Relaxed structures: Fm-3m NiSi2(111) on Cmce Ta3I7(001)

17 cells of NiSi2(111) on 2 of Ta3I7(001), with [21-3] along [1-10]; the film is strained by +4.5% and −0.7% in the plane and −1.1% along its normal. The learned potential PET-MAD placed the film on the substrate, for up to three pairs of terminations. DFT then relaxed up to 6 Å on each side of the interface, with the rest of the substrate held and the rest of the film rigid, and the same atoms of each slab alone.

The interface (112 I, 68 Ni, 136 Si and 48 Ta atoms), relaxed in r2SCAN+rVV10:
364
Lattice="10.5116 0 0 0.7591 21.0096 0 0 0 53.76" pbc="T T F"
I 1.857 9.152 7.417
I 2.237 19.657 7.417
I 9.625 6.599 7.607
I 10.004 17.104 7.607
I 0.45 2.342 7.745
I 8.55 10.258 7.744
I 0.83 12.847 7.745
I 8.929 20.763 7.744
Ta 10.327 8.824 9.409
Ta 10.707 19.329 9.409
Ta 1.569 0.478 9.508
Ta 1.948 10.983 9.508
Ta 9.437 1.113 9.849
Ta 9.817 11.618 9.849
I 4.07 9.453 10.514
I 4.449 19.958 10.514
I 1.393 6.817 10.602
I 1.772 17.322 10.602
I 2.848 2.674 10.705
I 3.228 13.179 10.705
I 8.09 7.811 10.764
I 8.47 18.316 10.764
I 6.852 1.134 10.976
I 9.53 3.704 10.953
I 7.231 11.639 10.976
I 9.909 14.209 10.953
Ta 1.444 9.395 11.691
Ta 1.824 19.9 11.691
Ta 0.562 1.659 12.107
Ta 9.217 9.992 12.1
Ta 0.941 12.164 12.107
Ta 9.597 20.497 12.1
I 4.076 6.673 13.723
I 4.455 17.177 13.723
I 2.313 0.276 13.802
I 10.531 8.203 13.802
I 2.693 10.781 13.802
I 10.911 18.708 13.802
I 1.293 4.109 13.924
I 6.738 9.361 13.924
I 1.672 14.614 13.924
I 7.118 19.866 13.924
I 5.086 2.951 14.046
I 7.759 5.529 14.046
I 5.465 13.455 14.046
I 8.138 16.034 14.046
I 9.142 1.42 14.125
I 9.522 11.925 14.125
Ta 3.782 4.746 15.749
Ta 6.012 6.897 15.749
Ta 4.161 15.251 15.749
Ta 6.391 17.402 15.749
Ta 6.51 4.149 16.154
Ta 6.89 14.653 16.154
I 1.784 6.363 16.898
I 4.468 8.952 16.898
I 2.163 16.868 16.898
I 4.848 19.457 16.898
I 2.645 2.551 17.073
I 8.246 7.953 17.073
I 3.025 13.056 17.073
I 8.626 18.458 17.073
I 6.423 1.553 17.249
I 9.107 4.142 17.249
I 6.803 12.058 17.249
I 9.487 14.647 17.249
Ta 4.381 6.356 17.992
Ta 4.761 16.861 17.992
Ta 4.88 3.608 18.397
Ta 7.109 5.759 18.397
Ta 5.259 14.113 18.397
Ta 7.489 16.263 18.397
I 1.749 9.085 20.022
I 2.129 19.589 20.022
I 3.132 4.976 20.101
I 5.805 7.554 20.101
I 3.512 15.481 20.101
I 6.185 18.059 20.101
I 4.153 1.143 20.223
I 9.599 6.396 20.223
I 4.532 11.648 20.223
I 9.978 16.901 20.223
I 0.36 2.302 20.345
I 8.578 10.228 20.345
I 0.739 12.807 20.345
I 8.957 20.733 20.345
I 6.815 3.832 20.424
I 7.195 14.337 20.424
Ta 1.664 0.506 22.048
Ta 10.325 8.86 22.048
Ta 2.043 11.011 22.048
Ta 10.705 19.365 22.048
Ta 9.447 1.104 22.453
Ta 9.826 11.609 22.453
I 1.357 6.805 23.196
I 4.042 9.394 23.196
I 1.737 17.31 23.196
I 4.421 19.899 23.196
I 2.8 2.701 23.372
I 8.091 7.804 23.372
I 3.18 13.206 23.372
I 8.47 18.308 23.372
I 6.85 1.11 23.548
I 9.534 3.7 23.548
I 7.229 11.615 23.548
I 9.914 14.204 23.548
Ta 1.444 9.401 24.291
Ta 1.824 19.906 24.291
Ta 0.566 1.644 24.696
Ta 9.227 9.999 24.696
Ta 0.946 12.149 24.696
Ta 9.607 20.503 24.696
I 4.076 6.673 26.321
I 4.455 17.177 26.321
I 2.313 0.276 26.4
I 10.531 8.203 26.4
I 2.693 10.781 26.4
I 10.911 18.708 26.4
I 1.293 4.109 26.521
I 6.738 9.361 26.521
I 1.672 14.614 26.521
I 7.118 19.866 26.521
I 5.086 2.951 26.643
I 7.759 5.529 26.643
I 5.465 13.455 26.643
I 8.138 16.034 26.643
I 9.142 1.42 26.722
I 9.522 11.925 26.722
Ta 3.753 4.751 28.331
Ta 6.008 6.911 28.339
Ta 6.405 17.438 28.319
Ta 4.17 15.258 28.364
Ta 6.476 4.142 28.731
Ta 6.897 14.671 28.737
I 1.742 6.402 29.458
I 4.473 8.996 29.491
I 2.176 16.9 29.501
I 4.854 19.514 29.466
I 2.601 2.574 29.711
I 8.713 18.495 29.685
I 8.287 7.952 29.758
I 3.065 13.086 29.793
I 6.358 1.563 29.917
I 9.095 4.168 29.914
I 6.849 12.108 29.905
I 9.54 14.724 29.868
Ta 4.34 6.388 30.547
Ta 4.803 16.92 30.544
Ta 6.986 5.746 30.893
Ta 7.453 16.31 30.885
Ta 4.84 3.672 30.996
Ta 5.33 14.205 31.047
I 6.353 18.175 32.644
I 3.052 5.041 32.681
I 5.858 7.569 32.702
I 3.568 15.616 32.744
I 6.85 3.86 32.94
I 7.41 14.498 32.971
I 3.825 1.235 33.056
I 4.709 11.977 33.085
Si 3.302 1.342 35.728
Si 5.479 12.447 35.744
Si 10.047 0.098 35.776
Si 0.283 3.786 35.765
Si 4.01 5.03 35.832
Si 7.77 6.275 35.817
Si 1.015 7.503 35.798
Si 4.745 8.741 35.816
Si 8.511 9.983 35.769
Si 1.76 11.206 35.793
Si 9.284 13.684 35.801
Si 2.528 14.906 35.799
Si 6.268 16.146 35.823
Si 10.042 17.389 35.782
Si 3.28 18.63 35.77
Si 7.047 19.869 35.786
Si 7.029 2.537 35.864
Ni 5.521 0.912 36.537
Ni 9.262 2.154 36.496
Ni 2.498 3.378 36.497
Ni 6.239 4.635 36.527
Ni 10.003 5.857 36.48
Ni 3.231 7.092 36.504
Ni 7 8.341 36.499
Ni 10.744 9.567 36.481
Ni 3.981 10.79 36.524
Ni 7.732 12.05 36.47
Ni 0.997 13.274 36.493
Ni 4.762 14.503 36.517
Ni 8.519 15.759 36.507
Ni 1.759 16.984 36.482
Ni 5.505 18.215 36.504
Ni 9.29 19.458 36.483
Ni 2.521 20.709 36.461
Si 6.218 10.413 37.15
Si 4.737 20.294 37.143
Si 7.747 0.506 37.184
Si 0.957 1.762 37.168
Si 4.724 2.987 37.169
Si 8.477 4.23 37.168
Si 1.704 5.452 37.168
Si 5.468 6.717 37.177
Si 9.222 7.942 37.163
Si 2.449 9.17 37.181
Si 9.964 11.643 37.158
Si 3.216 12.876 37.164
Si 6.995 14.127 37.176
Si 10.738 15.359 37.168
Si 3.971 16.587 37.17
Si 7.742 17.84 37.163
Si 0.997 19.067 37.152
Si 2.506 20.717 38.745
Si 5.503 0.936 38.793
Si 9.258 2.172 38.774
Si 2.491 3.402 38.77
Si 6.243 4.65 38.792
Si 10.001 5.88 38.765
Si 3.235 7.117 38.779
Si 6.996 8.358 38.775
Si 10.746 9.589 38.764
Si 3.988 10.819 38.787
Si 7.741 12.065 38.751
Si 0.992 13.297 38.77
Si 4.751 14.53 38.779
Si 8.504 15.768 38.777
Si 1.752 17.005 38.763
Si 5.503 18.239 38.773
Si 9.268 19.473 38.765
Ni 7.739 0.535 39.533
Ni 0.968 1.772 39.53
Ni 4.726 3.01 39.531
Ni 8.479 4.25 39.524
Ni 1.717 5.479 39.522
Ni 5.471 6.73 39.53
Ni 9.231 7.955 39.519
Ni 2.461 9.189 39.53
Ni 6.226 10.435 39.518
Ni 9.973 11.664 39.514
Ni 3.224 12.896 39.526
Ni 6.989 14.139 39.535
Ni 10.741 15.375 39.523
Ni 3.976 16.604 39.527
Ni 7.742 17.849 39.523
Ni 0.987 19.082 39.512
Ni 4.73 20.317 39.517
Si 9.958 0.143 40.277
Si 3.192 1.381 40.271
Si 6.952 2.616 40.271
Si 0.188 3.852 40.274
Si 3.943 5.09 40.272
Si 7.697 6.329 40.273
Si 0.937 7.558 40.276
Si 4.692 8.804 40.274
Si 8.448 10.035 40.27
Si 1.687 11.271 40.271
Si 5.452 12.509 40.271
Si 9.208 13.744 40.273
Si 2.448 14.976 40.273
Si 6.207 16.218 40.27
Si 9.964 17.453 40.272
Si 3.204 18.685 40.271
Si 6.957 19.92 40.272
Si 7.691 0.566 41.854
Si 0.934 1.802 41.854
Si 4.688 3.038 41.854
Si 8.443 4.274 41.854
Si 1.686 5.51 41.854
Si 5.441 6.746 41.854
Si 9.195 7.981 41.854
Si 2.438 9.217 41.854
Si 6.193 10.453 41.854
Si 9.947 11.689 41.854
Si 3.19 12.925 41.854
Si 6.945 14.161 41.854
Si 10.7 15.397 41.854
Si 3.943 16.633 41.854
Si 7.697 17.868 41.854
Si 0.94 19.104 41.854
Si 4.695 20.34 41.854
Ni 9.911 0.172 42.577
Ni 3.154 1.408 42.577
Ni 6.909 2.644 42.577
Ni 0.151 3.88 42.577
Ni 3.906 5.115 42.577
Ni 7.661 6.351 42.577
Ni 0.904 7.587 42.577
Ni 4.658 8.823 42.577
Ni 8.413 10.059 42.577
Ni 1.656 11.295 42.577
Ni 5.411 12.531 42.577
Ni 9.165 13.766 42.577
Ni 2.408 15.002 42.577
Ni 6.163 16.238 42.577
Ni 9.918 17.474 42.577
Ni 3.161 18.71 42.577
Ni 6.915 19.946 42.577
Si 5.382 1.008 43.345
Si 9.136 2.244 43.345
Si 2.379 3.479 43.345
Si 6.134 4.715 43.345
Si 9.889 5.951 43.345
Si 3.131 7.187 43.345
Si 6.886 8.423 43.345
Si 10.641 9.659 43.345
Si 3.884 10.895 43.345
Si 7.638 12.13 43.345
Si 0.881 13.366 43.345
Si 4.636 14.602 43.345
Si 8.391 15.838 43.345
Si 1.634 17.074 43.345
Si 5.388 18.31 43.345
Si 9.143 19.546 43.345
Si 2.386 20.781 43.345
Si 9.938 0.16 44.937
Si 3.181 1.396 44.937
Si 6.936 2.631 44.937
Si 0.179 3.867 44.937
Si 3.934 5.103 44.937
Si 7.689 6.339 44.937
Si 0.932 7.575 44.937
Si 4.686 8.811 44.937
Si 8.441 10.047 44.937
Si 1.684 11.283 44.937
Si 5.438 12.518 44.937
Si 9.193 13.754 44.937
Si 2.436 14.99 44.937
Si 6.191 16.226 44.937
Si 9.945 17.462 44.937
Si 3.188 18.698 44.937
Si 6.943 19.933 44.937
Ni 5.406 1 45.626
Ni 9.16 2.235 45.626
Ni 2.403 3.471 45.626
Ni 6.158 4.707 45.626
Ni 9.913 5.943 45.626
Ni 3.156 7.179 45.626
Ni 6.91 8.415 45.626
Ni 10.665 9.65 45.626
Ni 3.908 10.886 45.626
Ni 7.663 12.122 45.626
Ni 0.906 13.358 45.626
Ni 4.66 14.594 45.626
Ni 8.415 15.83 45.626
Ni 1.658 17.066 45.626
Ni 5.413 18.302 45.626
Ni 9.167 19.537 45.626
Ni 2.41 20.773 45.626
Si 7.629 0.6 46.364
Si 0.872 1.836 46.364
Si 4.627 3.072 46.364
Si 8.381 4.308 46.364
Si 1.624 5.544 46.364
Si 5.379 6.779 46.364
Si 9.134 8.015 46.364
Si 2.377 9.251 46.364
Si 6.131 10.487 46.364
Si 9.886 11.723 46.364
Si 3.129 12.959 46.364
Si 6.884 14.195 46.364
Si 10.638 15.43 46.364
Si 3.881 16.666 46.364
Si 7.636 17.902 46.364
Si 0.879 19.138 46.364
Si 4.633 20.374 46.364

The strained slab of Fm-3m NiSi2(111) alone (68 Ni and 136 Si atoms), relaxed in r2SCAN+rVV10:
204
Lattice="10.5116 0 0 0.7591 21.0096 0 0 0 24" pbc="T T F"
Si 10.042 0.071 6.739
Si 3.285 1.306 6.739
Si 7.04 2.542 6.739
Si 0.283 3.778 6.739
Si 4.038 5.014 6.739
Si 7.792 6.25 6.739
Si 1.035 7.486 6.739
Si 4.79 8.722 6.739
Si 8.545 9.957 6.739
Si 1.788 11.193 6.739
Si 5.542 12.429 6.739
Si 9.297 13.665 6.739
Si 2.54 14.901 6.739
Si 6.295 16.137 6.739
Si 10.049 17.373 6.739
Si 3.292 18.608 6.739
Si 7.047 19.844 6.739
Ni 5.516 0.899 7.43
Ni 9.27 2.135 7.43
Ni 2.513 3.37 7.43
Ni 6.268 4.606 7.43
Ni 10.023 5.842 7.43
Ni 3.266 7.078 7.43
Ni 7.02 8.314 7.43
Ni 10.775 9.55 7.43
Ni 4.018 10.786 7.43
Ni 7.773 12.021 7.43
Ni 1.016 13.257 7.43
Ni 4.77 14.493 7.43
Ni 8.525 15.729 7.43
Ni 1.768 16.965 7.43
Ni 5.523 18.201 7.43
Ni 9.277 19.437 7.43
Ni 2.52 20.672 7.43
Si 7.741 0.503 8.107
Si 0.984 1.739 8.107
Si 4.739 2.975 8.107
Si 8.493 4.21 8.107
Si 1.736 5.446 8.107
Si 5.491 6.682 8.107
Si 9.246 7.918 8.107
Si 2.489 9.154 8.107
Si 6.243 10.39 8.107
Si 9.998 11.626 8.107
Si 3.241 12.861 8.107
Si 6.996 14.097 8.107
Si 10.75 15.333 8.107
Si 3.993 16.569 8.107
Si 7.748 17.805 8.107
Si 0.991 19.041 8.107
Si 4.745 20.277 8.107
Si 5.523 0.91 9.709
Si 9.278 2.146 9.709
Si 2.521 3.382 9.709
Si 6.275 4.618 9.709
Si 10.03 5.854 9.709
Si 3.273 7.09 9.709
Si 7.028 8.325 9.709
Si 10.782 9.561 9.709
Si 4.025 10.797 9.709
Si 7.78 12.033 9.709
Si 1.023 13.269 9.709
Si 4.778 14.505 9.709
Si 8.532 15.741 9.709
Si 1.775 16.977 9.709
Si 5.53 18.212 9.709
Si 9.285 19.448 9.709
Si 2.528 20.684 9.709
Ni 7.756 0.514 10.458
Ni 0.999 1.75 10.458
Ni 4.754 2.985 10.458
Ni 8.508 4.221 10.458
Ni 1.751 5.457 10.458
Ni 5.506 6.693 10.458
Ni 9.261 7.929 10.458
Ni 2.504 9.165 10.458
Ni 6.258 10.4 10.458
Ni 10.013 11.636 10.458
Ni 3.256 12.872 10.458
Ni 7.011 14.108 10.458
Ni 10.765 15.344 10.458
Ni 4.008 16.58 10.458
Ni 7.763 17.816 10.458
Ni 1.006 19.051 10.458
Ni 4.761 20.287 10.458
Si 9.98 0.118 11.211
Si 3.223 1.354 11.211
Si 6.978 2.59 11.211
Si 0.221 3.826 11.211
Si 3.976 5.062 11.211
Si 7.73 6.298 11.211
Si 0.973 7.533 11.211
Si 4.728 8.769 11.211
Si 8.483 10.005 11.211
Si 1.726 11.241 11.211
Si 5.48 12.477 11.211
Si 9.235 13.713 11.211
Si 2.478 14.948 11.211
Si 6.233 16.184 11.211
Si 9.987 17.42 11.211
Si 3.23 18.656 11.211
Si 6.985 19.892 11.211
Si 7.735 0.524 12.79
Si 0.978 1.76 12.79
Si 4.733 2.996 12.79
Si 8.487 4.232 12.79
Si 1.73 5.468 12.79
Si 5.485 6.703 12.79
Si 9.24 7.939 12.79
Si 2.483 9.175 12.79
Si 6.237 10.411 12.79
Si 9.992 11.647 12.79
Si 3.235 12.883 12.79
Si 6.99 14.118 12.79
Si 10.744 15.354 12.79
Si 3.987 16.59 12.79
Si 7.742 17.826 12.79
Si 0.985 19.062 12.79
Si 4.739 20.298 12.79
Ni 9.955 0.13 13.514
Ni 3.198 1.366 13.514
Ni 6.953 2.601 13.514
Ni 0.196 3.837 13.514
Ni 3.951 5.073 13.514
Ni 7.705 6.309 13.514
Ni 0.948 7.545 13.514
Ni 4.703 8.781 13.514
Ni 8.458 10.017 13.514
Ni 1.701 11.252 13.514
Ni 5.455 12.488 13.514
Ni 9.21 13.724 13.514
Ni 2.453 14.96 13.514
Ni 6.207 16.196 13.514
Ni 9.962 17.432 13.514
Ni 3.205 18.668 13.514
Ni 6.96 19.903 13.514
Si 5.426 0.965 14.281
Si 9.181 2.201 14.281
Si 2.424 3.437 14.281
Si 6.178 4.673 14.281
Si 9.933 5.909 14.281
Si 3.176 7.145 14.281
Si 6.931 8.381 14.281
Si 10.685 9.616 14.281
Si 3.928 10.852 14.281
Si 7.683 12.088 14.281
Si 0.926 13.324 14.281
Si 4.681 14.56 14.281
Si 8.435 15.796 14.281
Si 1.678 17.032 14.281
Si 5.433 18.267 14.281
Si 9.188 19.503 14.281
Si 2.431 20.739 14.281
Si 9.983 0.117 15.874
Si 3.226 1.353 15.874
Si 6.981 2.589 15.874
Si 0.224 3.825 15.874
Si 3.978 5.061 15.874
Si 7.733 6.297 15.874
Si 0.976 7.533 15.874
Si 4.731 8.768 15.874
Si 8.485 10.004 15.874
Si 1.728 11.24 15.874
Si 5.483 12.476 15.874
Si 9.238 13.712 15.874
Si 2.481 14.948 15.874
Si 6.235 16.184 15.874
Si 9.99 17.419 15.874
Si 3.233 18.655 15.874
Si 6.987 19.891 15.874
Ni 5.45 0.957 16.562
Ni 9.205 2.193 16.562
Ni 2.448 3.429 16.562
Ni 6.203 4.665 16.562
Ni 9.957 5.901 16.562
Ni 3.2 7.137 16.562
Ni 6.955 8.372 16.562
Ni 10.709 9.608 16.562
Ni 3.953 10.844 16.562
Ni 7.707 12.08 16.562
Ni 0.95 13.316 16.562
Ni 4.705 14.552 16.562
Ni 8.459 15.787 16.562
Ni 1.702 17.023 16.562
Ni 5.457 18.259 16.562
Ni 9.212 19.495 16.562
Ni 2.455 20.731 16.562
Si 7.673 0.558 17.301
Si 0.916 1.794 17.301
Si 4.671 3.03 17.301
Si 8.426 4.265 17.301
Si 1.669 5.501 17.301
Si 5.423 6.737 17.301
Si 9.178 7.973 17.301
Si 2.421 9.209 17.301
Si 6.176 10.445 17.301
Si 9.93 11.681 17.301
Si 3.173 12.916 17.301
Si 6.928 14.152 17.301
Si 10.683 15.388 17.301
Si 3.926 16.624 17.301
Si 7.68 17.86 17.301
Si 0.923 19.096 17.301
Si 4.678 20.331 17.301
